Relaxed structures from a DFT study of the coincidence interface of Mo(110) with Al-terminated α-Al2O3(0001)

They can include metastable forms and reference structures, such as a clean host or a free molecule. Learned potentials proposed many of the starting structures, and made any amorphous part.

A slab (Al32Mo69O48), relaxed in r2SCAN with the first 2 atoms held:
149
Lattice="6.3667 5.1451 0 -5.4572 7.7176 0 0 0 43.7796" pbc="T T F"
O -1.824 9.506 11.921
Mo 5.436 6.035 26.376
Al 1.72 4.393 7.397
Al -1.011 8.251 7.397
Al 3.538 8.895 7.397
Al 0.811 12.755 7.393
O 1.084 2.839 7.549
O 0.835 5.82 7.537
O 5.383 6.463 7.535
O -1.893 9.68 7.534
O 2.654 10.322 7.534
O 0.176 11.201 7.549
O -1.172 3.972 7.566
O 3.376 4.617 7.564
O -1.643 6.696 7.55
O 2.904 7.341 7.551
O -3.9 7.832 7.562
O 0.646 8.474 7.566
Al -0.668 5.477 8.431
Al 3.88 6.121 8.431
Al -3.396 9.337 8.428
Al 1.15 9.98 8.429
Al -0.37 2.714 8.702
Al -3.099 6.574 8.701
Al 1.448 7.217 8.703
Al -1.279 11.077 8.701
O 0.651 1.455 9.723
O 2.638 3.052 9.708
O 0.218 4.324 9.687
O 4.765 4.968 9.688
O -2.078 5.313 9.724
O 2.47 5.956 9.724
O -0.09 6.91 9.711
O 4.459 7.552 9.711
O -2.511 8.181 9.684
O 2.038 8.826 9.687
O -0.258 9.817 9.721
O 1.73 11.412 9.709
Al 1.795 4.429 10.605
Al -0.935 8.29 10.603
Al 3.615 8.93 10.607
Al 0.887 12.789 10.605
Al 2.051 1.685 11.014
Al -0.677 5.545 11.017
Al 3.872 6.187 11.016
Al 1.143 10.045 11.015
O 1.208 3.062 11.912
O -1.351 4.016 11.9
O 3.197 4.658 11.898
O 0.901 5.648 11.935
O 5.448 6.292 11.937
O -1.52 6.921 11.913
O 3.028 7.564 11.912
O -4.08 7.875 11.898
O 0.47 8.518 11.898
O 2.719 10.151 11.936
O 0.299 11.424 11.91
Al -0.33 2.755 12.921
Al -3.059 6.615 12.92
Al 1.489 7.258 12.92
Al -1.24 11.116 12.917
Al 1.787 4.494 13.191
Al 6.334 5.138 13.192
Al -0.942 8.352 13.188
Al 3.606 8.997 13.194
O 0.47 1.497 14.06
O -1.785 2.632 14.074
O 2.763 3.272 14.069
O 0.284 4.152 14.088
O 4.831 4.794 14.087
O -2.257 5.357 14.058
O 2.291 5.998 14.057
O -4.514 6.491 14.072
O 0.034 7.134 14.072
O -2.445 8.013 14.084
O 2.103 8.654 14.088
O -0.439 9.858 14.053
Al 2.126 1.72 14.234
Al -0.6 5.58 14.227
Al 3.947 6.222 14.227
Al 1.218 10.081 14.224
Mo -0.023 2.179 24.251
Mo -0.931 4.751 24.251
Mo 1.793 4.751 24.255
Mo 4.527 4.752 24.255
Mo -4.572 7.324 24.251
Mo -1.841 7.324 24.256
Mo 0.885 7.322 24.251
Mo 3.615 7.326 24.259
Mo -2.752 9.895 24.259
Mo -0.022 9.899 24.251
Mo 2.705 9.896 24.256
Mo -1.841 3.462 26.378
Mo 0.884 3.468 26.376
Mo 3.615 3.463 26.378
Mo -2.752 6.038 26.375
Mo -0.021 6.038 26.377
Mo 2.705 6.04 26.378
Mo -3.663 8.614 26.378
Mo -0.93 8.606 26.378
Mo 1.793 8.614 26.378
Mo 0.885 11.183 26.377
Mo -0.023 2.179 28.625
Mo 1.798 4.748 28.622
Mo -0.936 4.756 28.623
Mo 4.523 4.755 28.622
Mo -4.567 7.319 28.623
Mo -1.841 7.328 28.617
Mo 0.889 7.323 28.625
Mo 3.615 7.325 28.609
Mo -2.752 9.896 28.609
Mo -0.026 9.898 28.625
Mo 2.704 9.893 28.617
Mo 0.895 3.466 30.839
Mo -0.028 6.036 30.84
Mo 5.426 6.038 30.839
Mo -0.939 8.608 30.848
Mo 1.802 8.613 30.848
Mo 0.891 11.185 30.84
Mo -1.84 3.465 30.853
Mo 3.625 3.463 30.86
Mo -2.752 6.038 30.86
Mo 2.695 6.04 30.86
Mo -3.664 8.611 30.853
Mo -0.023 2.179 33.055
Mo -0.926 4.737 33.066
Mo 4.522 4.727 33.066
Mo 1.799 4.776 33.066
Mo -4.577 7.338 33.066
Mo -1.85 7.303 33.074
Mo 0.874 7.333 33.088
Mo 3.615 7.322 33.095
Mo -2.752 9.899 33.095
Mo -0.011 9.889 33.088
Mo 2.713 9.918 33.075
Mo -2.752 6.038 35.198
Mo -1.785 3.468 35.31
Mo 0.897 3.47 35.253
Mo 3.612 3.494 35.256
Mo 2.709 6.011 35.257
Mo 5.424 6.033 35.253
Mo -0.016 6.117 35.298
Mo -3.719 8.608 35.31
Mo -1.001 8.613 35.324
Mo 1.863 8.608 35.324
Mo 0.879 11.103 35.299
Mo -0.029 2.184 37.044
Mo 0.891 7.512 37.218
Mo -0.033 9.71 37.219

A slab (Al32Mo69O48), relaxed in r2SCAN with the first 2 atoms held:
149
Lattice="6.3667 5.1451 0 -5.4572 7.7176 0 0 0 42.0874" pbc="T T F"
O -1.824 9.506 14.414
Mo 5.436 6.035 28.869
Mo 1.549 8.522 6.409
Mo 0.995 3.438 6.59
Mo -0.406 6.014 6.562
Mo 5.261 6.099 6.576
Mo 0.773 11.025 6.625
Mo -2.196 3.569 6.738
Mo 2.471 6.093 6.659
Mo -1.428 8.341 6.658
Mo 3.369 3.911 6.753
Mo -4.279 8.587 6.767
Mo -3.378 5.644 7.66
Mo -0.455 2.681 8.408
Mo 0.614 7.17 8.369
Mo -0.214 9.689 8.418
Al -2.28 8.028 9.064
Al 1.801 4.373 9.225
Al 0.849 12.708 9.186
Al 3.51 8.745 9.342
O 2.661 10.26 9.799
O 0.847 5.764 9.95
O 5.46 6.392 10.005
O -1.686 6.675 10.041
O -3.882 7.852 10.032
O 0.618 8.515 10.027
O -1.911 9.595 9.952
O 0.198 11.209 10.008
O 1.045 2.92 10.069
O -1.241 3.856 10.096
O 3.317 4.562 10.085
O 2.867 7.322 10.097
Al -0.676 5.453 10.886
Al 3.882 6.064 10.892
Al 1.211 9.99 10.936
Al 2.047 1.696 10.979
Al -1.283 11.086 11.203
Al -3.046 6.622 11.313
Al 1.469 7.241 11.294
Al -0.37 2.737 11.359
O 0.65 1.459 12.231
O 2.638 3.017 12.203
O 0.186 4.331 12.198
O 4.747 4.95 12.17
O -2.085 5.298 12.193
O 2.461 5.953 12.23
O -0.094 6.882 12.175
O 4.452 7.51 12.229
O -2.543 8.192 12.2
O 2.025 8.837 12.178
O -0.248 9.832 12.19
O 1.751 11.39 12.154
Al -0.926 8.292 13.026
Al 1.797 4.425 13.06
Al 3.612 8.917 13.077
Al 0.872 12.772 13.055
Al 2.048 1.666 13.545
Al -0.678 5.535 13.507
Al 3.862 6.172 13.508
Al 1.128 10.028 13.519
O 1.196 3.055 14.393
O -1.361 4.004 14.379
O 3.187 4.64 14.379
O 0.895 5.641 14.421
O 5.443 6.278 14.418
O -1.534 6.914 14.376
O 3.014 7.559 14.396
O -4.093 7.85 14.371
O 0.458 8.498 14.358
O 2.716 10.142 14.405
O 0.292 11.416 14.375
Al -0.339 2.743 15.41
Al -3.066 6.598 15.399
Al 1.48 7.242 15.404
Al -1.248 11.103 15.4
Al -0.954 8.34 15.647
Al 1.777 4.48 15.667
Al 6.327 5.125 15.663
Al 3.595 8.982 15.669
O 0.469 1.481 16.537
O -2.264 5.343 16.534
O 2.283 5.984 16.54
O -4.526 6.473 16.547
O 0.019 7.123 16.542
O -0.443 9.841 16.527
O -1.797 2.616 16.554
O 2.752 3.259 16.554
O 0.274 4.14 16.57
O 4.824 4.78 16.562
O -2.455 8 16.556
O 2.09 8.645 16.565
Al -0.609 5.568 16.721
Al 3.939 6.205 16.724
Al -3.335 9.424 16.747
Al 1.207 10.068 16.744
Mo -0.021 2.176 26.749
Mo -0.931 4.749 26.749
Mo 1.798 4.749 26.749
Mo 4.527 4.749 26.749
Mo -4.569 7.322 26.749
Mo -1.84 7.322 26.749
Mo 0.888 7.322 26.749
Mo 3.617 7.322 26.749
Mo -2.75 9.894 26.749
Mo -0.021 9.894 26.749
Mo 2.708 9.894 26.749
Mo -1.84 3.463 28.869
Mo 0.889 3.463 28.87
Mo 3.617 3.463 28.87
Mo -2.749 6.036 28.87
Mo -0.021 6.036 28.87
Mo 2.708 6.036 28.869
Mo -3.659 8.608 28.869
Mo -0.93 8.608 28.87
Mo 1.798 8.608 28.87
Mo 0.889 11.181 28.869
Mo -0.021 2.177 31.111
Mo -0.93 4.749 31.111
Mo 1.798 4.749 31.111
Mo 4.527 4.749 31.111
Mo -4.568 7.322 31.111
Mo -1.84 7.322 31.111
Mo 0.889 7.322 31.111
Mo 3.617 7.322 31.111
Mo -2.749 9.894 31.111
Mo -0.021 9.894 31.111
Mo 2.708 9.894 31.111
Mo -1.84 3.463 33.353
Mo 0.889 3.463 33.353
Mo 3.617 3.463 33.353
Mo -2.749 6.036 33.353
Mo -0.021 6.036 33.353
Mo 2.708 6.036 33.353
Mo 5.436 6.036 33.353
Mo -3.659 8.608 33.353
Mo -0.93 8.608 33.353
Mo 1.798 8.608 33.353
Mo 0.889 11.181 33.353
Mo -0.021 2.177 35.473
Mo -0.93 4.75 35.473
Mo 1.798 4.75 35.473
Mo 4.527 4.75 35.473
Mo -4.568 7.322 35.473
Mo -1.84 7.322 35.473
Mo 0.889 7.322 35.473
Mo 3.618 7.322 35.473
Mo -2.749 9.895 35.473
Mo -0.021 9.895 35.473
Mo 2.708 9.895 35.473

A slab (Al32Mo69O48, net moment 0.5 μB), relaxed in r2SCAN with the first 2 atoms held:
149
Lattice="6.3667 5.1451 0 -5.4572 7.7176 0 0 0 42.0874" pbc="T T F"
O -1.824 9.506 14.414
Mo 5.436 6.035 28.869
Mo 1.51 8.566 6.408
Mo -0.495 6.12 6.513
Mo 5.275 6.14 6.578
Mo 1.189 0.966 6.737
Mo 1.016 3.561 6.653
Mo 2.39 6.304 6.717
Mo -1.441 8.512 6.659
Mo 0.696 11.108 6.655
Mo -2.216 3.649 6.763
Mo 3.418 3.777 6.773
Mo -3.375 5.659 7.666
Mo -0.452 2.695 8.417
Mo 0.522 7.143 8.375
Mo -0.218 9.709 8.451
Al -2.292 8.057 9.052
Al 1.797 4.367 9.249
Al 0.824 12.708 9.188
Al 3.504 8.765 9.369
O 2.668 10.283 9.839
O 0.844 5.768 9.958
O 5.458 6.401 10.013
O -1.672 6.693 10.019
O -3.889 7.86 10.013
O 0.631 8.519 10.044
O -1.909 9.605 9.971
O 0.194 11.217 10.036
O 1.044 2.918 10.089
O -1.238 3.866 10.106
O 3.318 4.572 10.091
O 2.882 7.334 10.12
Al -0.677 5.463 10.897
Al 3.883 6.072 10.905
Al 2.045 1.694 10.993
Al 1.207 9.994 10.957
Al 4.17 3.376 11.222
Al -3.055 6.616 11.294
Al 1.47 7.252 11.294
Al -0.371 2.743 11.373
O 0.648 1.46 12.241
O 2.634 3.021 12.215
O 0.185 4.338 12.209
O 4.744 4.957 12.183
O -2.085 5.307 12.194
O 2.459 5.959 12.24
O -0.096 6.888 12.18
O 4.455 7.518 12.246
O -2.549 8.188 12.196
O 2.024 8.844 12.197
O -0.251 9.837 12.205
O 1.75 11.398 12.165
Al -0.933 8.296 13.032
Al 1.796 4.432 13.072
Al 3.612 8.925 13.088
Al 0.871 12.774 13.066
Al -0.678 5.542 13.515
Al 3.86 6.179 13.519
Al 1.128 10.03 13.533
Al 2.044 1.669 13.555
O 1.193 3.059 14.404
O -1.363 4.011 14.389
O 3.186 4.645 14.389
O 0.893 5.646 14.432
O 5.441 6.282 14.431
O -1.536 6.918 14.384
O 3.013 7.564 14.409
O -4.094 7.855 14.383
O 0.456 8.5 14.368
O 2.716 10.148 14.417
O 0.291 11.42 14.386
Al -0.341 2.747 15.42
Al -3.068 6.603 15.409
Al 1.478 7.247 15.415
Al -1.25 11.107 15.408
Al 1.775 4.484 15.677
Al 6.324 5.129 15.674
Al -0.955 8.343 15.653
Al 3.593 8.988 15.681
O -2.265 5.348 16.545
O -0.446 9.845 16.533
O 0.466 1.485 16.55
O -1.798 2.621 16.565
O 2.751 3.261 16.561
O 0.273 4.144 16.581
O 4.822 4.783 16.573
O 2.281 5.989 16.551
O -4.527 6.477 16.558
O 0.017 7.128 16.552
O -2.457 8.006 16.563
O 2.088 8.651 16.577
Al -0.609 5.572 16.731
Al 3.938 6.21 16.731
Al -3.339 9.428 16.759
Al 1.203 10.073 16.755
Mo -0.021 2.177 26.748
Mo -0.931 4.749 26.748
Mo 1.798 4.749 26.748
Mo 4.527 4.749 26.748
Mo -4.569 7.322 26.748
Mo -1.84 7.322 26.748
Mo 0.888 7.322 26.748
Mo 3.617 7.322 26.748
Mo -2.75 9.894 26.748
Mo -0.021 9.894 26.748
Mo 2.708 9.894 26.748
Mo -1.84 3.463 28.869
Mo 0.889 3.463 28.869
Mo 3.617 3.463 28.869
Mo -2.75 6.035 28.869
Mo -0.021 6.036 28.869
Mo 2.708 6.035 28.869
Mo -3.659 8.608 28.869
Mo -0.93 8.608 28.869
Mo 1.798 8.608 28.869
Mo 0.889 11.181 28.869
Mo -0.021 2.177 31.111
Mo -0.931 4.749 31.111
Mo 1.798 4.749 31.11
Mo 4.526 4.749 31.111
Mo -4.568 7.322 31.11
Mo -1.84 7.321 31.11
Mo 0.889 7.322 31.11
Mo 3.617 7.321 31.111
Mo -2.75 9.894 31.111
Mo -0.021 9.894 31.111
Mo 2.708 9.894 31.111
Mo -1.84 3.463 33.353
Mo 0.889 3.463 33.353
Mo 3.617 3.463 33.352
Mo -2.75 6.035 33.352
Mo -0.021 6.035 33.353
Mo 2.708 6.035 33.352
Mo 5.436 6.035 33.353
Mo -3.659 8.608 33.353
Mo -0.93 8.608 33.353
Mo 1.798 8.608 33.353
Mo 0.889 11.18 33.353
Mo -0.021 2.177 35.472
Mo -0.931 4.749 35.472
Mo 1.798 4.749 35.472
Mo 4.527 4.749 35.472
Mo -4.569 7.322 35.472
Mo -1.84 7.322 35.472
Mo 0.888 7.322 35.472
Mo 3.617 7.322 35.472
Mo -2.75 9.894 35.472
Mo -0.021 9.894 35.472
Mo 2.708 9.894 35.472

A slab (Al32Mo66O48), relaxed in r2SCAN with the first 2 atoms held:
146
Lattice="6.3667 5.1451 0 -5.4572 7.7176 0 0 0 41.8029" pbc="T T F"
O -1.824 9.506 11.921
Mo 5.436 6.035 26.376
Al 1.722 4.39 7.371
Al -1.006 8.249 7.372
Al 3.541 8.892 7.371
Al 0.813 12.75 7.372
O 1.088 2.836 7.528
O -1.169 3.97 7.541
O 3.379 4.613 7.542
O 0.838 5.817 7.512
O 5.386 6.46 7.512
O -1.641 6.695 7.527
O 2.907 7.337 7.527
O -3.897 7.829 7.543
O 0.651 8.472 7.542
O -1.891 9.676 7.513
O 2.657 10.319 7.513
O 0.178 11.196 7.528
Al -0.665 5.475 8.407
Al 3.883 6.118 8.407
Al -3.394 9.333 8.409
Al 1.154 9.977 8.409
Al -0.367 2.712 8.679
Al -3.096 6.57 8.679
Al 1.452 7.213 8.679
Al -1.277 11.072 8.68
O 0.654 1.452 9.702
O 2.643 3.047 9.689
O 0.221 4.321 9.665
O 4.769 4.964 9.665
O -2.075 5.31 9.701
O 2.472 5.953 9.701
O -0.086 6.906 9.687
O 4.461 7.55 9.687
O -2.507 8.18 9.667
O 2.04 8.823 9.665
O -0.257 9.812 9.702
O 1.732 11.408 9.688
Al 1.798 4.426 10.584
Al -0.929 8.283 10.585
Al 3.617 8.928 10.583
Al 0.889 12.787 10.584
Al 2.057 1.682 10.996
Al -0.674 5.54 10.994
Al 3.874 6.184 10.994
Al 1.145 10.043 10.995
O 1.211 3.06 11.89
O -1.348 4.013 11.876
O 3.2 4.656 11.877
O 0.903 5.646 11.912
O 5.451 6.289 11.912
O -1.518 6.919 11.89
O 3.03 7.562 11.89
O -4.076 7.872 11.877
O 0.471 8.515 11.877
O 2.723 10.148 11.912
O 0.302 11.421 11.891
Al -0.327 2.753 12.898
Al -3.056 6.611 12.898
Al 1.491 7.254 12.898
Al -1.236 11.114 12.901
Al 1.789 4.492 13.17
Al 6.338 5.135 13.169
Al -0.938 8.351 13.172
Al 3.608 8.993 13.169
O 0.475 1.495 14.034
O -1.783 2.629 14.049
O -2.255 5.353 14.034
O 2.293 5.997 14.035
O -4.511 6.488 14.05
O -0.434 9.856 14.039
O 2.765 3.273 14.052
O 0.286 4.149 14.064
O 4.834 4.793 14.065
O 0.036 7.13 14.051
O -2.442 8.007 14.067
O 2.105 8.651 14.065
Al -0.599 5.576 14.205
Al 3.949 6.22 14.204
Al -3.326 9.435 14.203
Al 1.222 10.078 14.207
Mo -0.021 2.177 24.252
Mo -0.93 4.749 24.252
Mo 1.798 4.749 24.252
Mo 4.527 4.749 24.252
Mo -4.569 7.322 24.252
Mo -1.84 7.322 24.252
Mo 0.889 7.322 24.252
Mo 3.617 7.322 24.252
Mo -2.75 9.894 24.252
Mo -0.021 9.894 24.252
Mo 2.708 9.894 24.252
Mo -1.84 3.463 26.376
Mo 0.889 3.463 26.376
Mo 3.617 3.463 26.376
Mo -2.75 6.035 26.376
Mo -0.021 6.035 26.376
Mo 2.708 6.035 26.376
Mo -3.659 8.608 26.376
Mo -0.93 8.608 26.376
Mo 1.798 8.608 26.376
Mo 0.889 11.181 26.376
Mo -0.021 2.177 28.618
Mo -0.93 4.749 28.618
Mo 1.798 4.749 28.618
Mo 4.527 4.749 28.618
Mo -4.569 7.322 28.618
Mo -1.84 7.322 28.618
Mo 0.889 7.322 28.618
Mo 3.617 7.322 28.618
Mo -2.75 9.894 28.618
Mo -0.021 9.894 28.618
Mo 2.708 9.894 28.618
Mo -1.84 3.463 30.851
Mo 0.889 3.463 30.851
Mo 3.617 3.463 30.851
Mo -2.75 6.035 30.851
Mo -0.021 6.035 30.851
Mo 2.708 6.035 30.851
Mo 5.436 6.035 30.851
Mo -3.659 8.608 30.851
Mo -0.93 8.608 30.851
Mo 1.798 8.608 30.851
Mo 0.889 11.18 30.851
Mo -0.021 2.177 33.094
Mo -0.93 4.749 33.094
Mo 1.798 4.749 33.094
Mo 4.527 4.749 33.094
Mo -4.569 7.322 33.094
Mo -1.84 7.322 33.094
Mo 0.889 7.322 33.094
Mo 3.617 7.322 33.094
Mo -2.75 9.894 33.094
Mo -0.021 9.894 33.094
Mo 2.708 9.894 33.094
Mo -1.84 3.463 35.217
Mo 0.889 3.463 35.217
Mo 3.617 3.463 35.217
Mo -2.75 6.035 35.217
Mo -0.021 6.035 35.217
Mo 2.708 6.035 35.217
Mo 5.436 6.035 35.217
Mo -3.659 8.608 35.217
Mo -0.93 8.608 35.217
Mo 1.798 8.608 35.217
Mo 0.889 11.181 35.217

A slab (Al32Mo66O48), relaxed in r2SCAN with the first 2 atoms held:
146
Lattice="6.3667 5.1451 0 -5.4572 7.7176 0 0 0 41.5869" pbc="T T F"
O -1.824 9.506 11.705
Mo 5.436 6.035 26.16
Al 1.725 4.393 7.161
Al -1.003 8.252 7.162
Al 3.544 8.895 7.161
Al 0.816 12.754 7.161
O 1.091 2.839 7.316
O -1.166 3.973 7.33
O 3.382 4.616 7.331
O 0.841 5.82 7.301
O 5.389 6.463 7.301
O -1.638 6.697 7.316
O 2.91 7.341 7.316
O -3.895 7.831 7.332
O 0.653 8.475 7.331
O -1.888 9.679 7.302
O 2.66 10.322 7.301
O 0.181 11.199 7.317
Al -0.662 5.477 8.196
Al 3.885 6.121 8.196
Al -3.391 9.336 8.197
Al 1.157 9.979 8.197
Al -0.364 2.714 8.468
Al -3.093 6.573 8.468
Al 1.455 7.216 8.468
Al -1.274 11.075 8.468
O 0.656 1.454 9.49
O 2.645 3.051 9.477
O 0.224 4.324 9.453
O 4.771 4.967 9.454
O -2.072 5.313 9.489
O 2.475 5.956 9.489
O -0.084 6.909 9.476
O 4.464 7.553 9.476
O -2.505 8.183 9.454
O 2.043 8.825 9.454
O -0.254 9.815 9.491
O 1.735 11.411 9.476
Al 1.801 4.428 10.372
Al -0.928 8.287 10.373
Al 3.62 8.93 10.372
Al 0.892 12.789 10.372
Al 2.057 1.684 10.782
Al -0.671 5.543 10.782
Al 3.877 6.186 10.782
Al 1.148 10.045 10.782
O 1.214 3.063 11.678
O -1.345 4.016 11.664
O 3.202 4.659 11.665
O 0.906 5.648 11.701
O 5.454 6.291 11.701
O -1.515 6.921 11.678
O 3.033 7.564 11.678
O -4.074 7.874 11.665
O 0.473 8.518 11.665
O 2.725 10.15 11.701
O 0.304 11.423 11.678
Al -0.325 2.755 12.686
Al -3.053 6.614 12.687
Al 1.494 7.257 12.686
Al -1.234 11.116 12.687
Al 1.792 4.494 12.958
Al 6.34 5.137 12.958
Al -0.936 8.353 12.959
Al 3.611 8.996 12.958
O 0.477 1.497 13.823
O -1.78 2.631 13.838
O 2.767 3.275 13.839
O -2.252 5.355 13.824
O 2.296 5.999 13.823
O -4.509 6.49 13.838
O 0.039 7.133 13.838
O -0.433 9.858 13.825
O 0.289 4.152 13.853
O 4.837 4.795 13.854
O -2.44 8.01 13.855
O 2.108 8.653 13.853
Al -0.596 5.579 13.993
Al 3.952 6.222 13.993
Al -3.324 9.437 13.993
Al 1.224 10.081 13.993
Mo -0.021 2.177 24.037
Mo -0.93 4.749 24.037
Mo 1.798 4.749 24.037
Mo 4.527 4.749 24.037
Mo -4.569 7.322 24.037
Mo -1.84 7.322 24.037
Mo 0.889 7.322 24.037
Mo 3.617 7.322 24.037
Mo -2.75 9.894 24.037
Mo -0.021 9.894 24.037
Mo 2.708 9.894 24.037
Mo -1.84 3.463 26.16
Mo 0.889 3.463 26.16
Mo 3.617 3.463 26.16
Mo -2.75 6.035 26.16
Mo -0.021 6.035 26.16
Mo 2.708 6.035 26.16
Mo -3.659 8.608 26.16
Mo -0.93 8.608 26.16
Mo 1.798 8.608 26.16
Mo 0.889 11.18 26.16
Mo -0.021 2.177 28.402
Mo -0.93 4.749 28.402
Mo 1.798 4.749 28.402
Mo 4.527 4.749 28.402
Mo -4.569 7.322 28.402
Mo -1.84 7.322 28.402
Mo 0.889 7.322 28.402
Mo 3.617 7.322 28.402
Mo -2.75 9.894 28.402
Mo -0.021 9.894 28.402
Mo 2.708 9.894 28.402
Mo -1.84 3.463 30.635
Mo 0.889 3.463 30.635
Mo 3.617 3.463 30.635
Mo -2.75 6.035 30.635
Mo -0.021 6.035 30.635
Mo 2.708 6.035 30.635
Mo 5.436 6.035 30.635
Mo -3.659 8.608 30.635
Mo -0.93 8.608 30.635
Mo 1.798 8.608 30.635
Mo 0.889 11.18 30.635
Mo -0.021 2.177 32.878
Mo -0.93 4.749 32.878
Mo 1.798 4.749 32.878
Mo 4.527 4.749 32.878
Mo -4.569 7.322 32.878
Mo -1.84 7.322 32.878
Mo 0.889 7.322 32.878
Mo 3.617 7.322 32.878
Mo -2.75 9.894 32.878
Mo -0.021 9.894 32.878
Mo 2.708 9.894 32.878
Mo -1.84 3.463 35.001
Mo 0.889 3.463 35.001
Mo 3.617 3.463 35.001
Mo -2.75 6.035 35.001
Mo -0.021 6.035 35.001
Mo 2.708 6.035 35.001
Mo 5.436 6.035 35.001
Mo -3.659 8.608 35.001
Mo -0.93 8.608 35.001
Mo 1.798 8.608 35.001
Mo 0.889 11.181 35.001
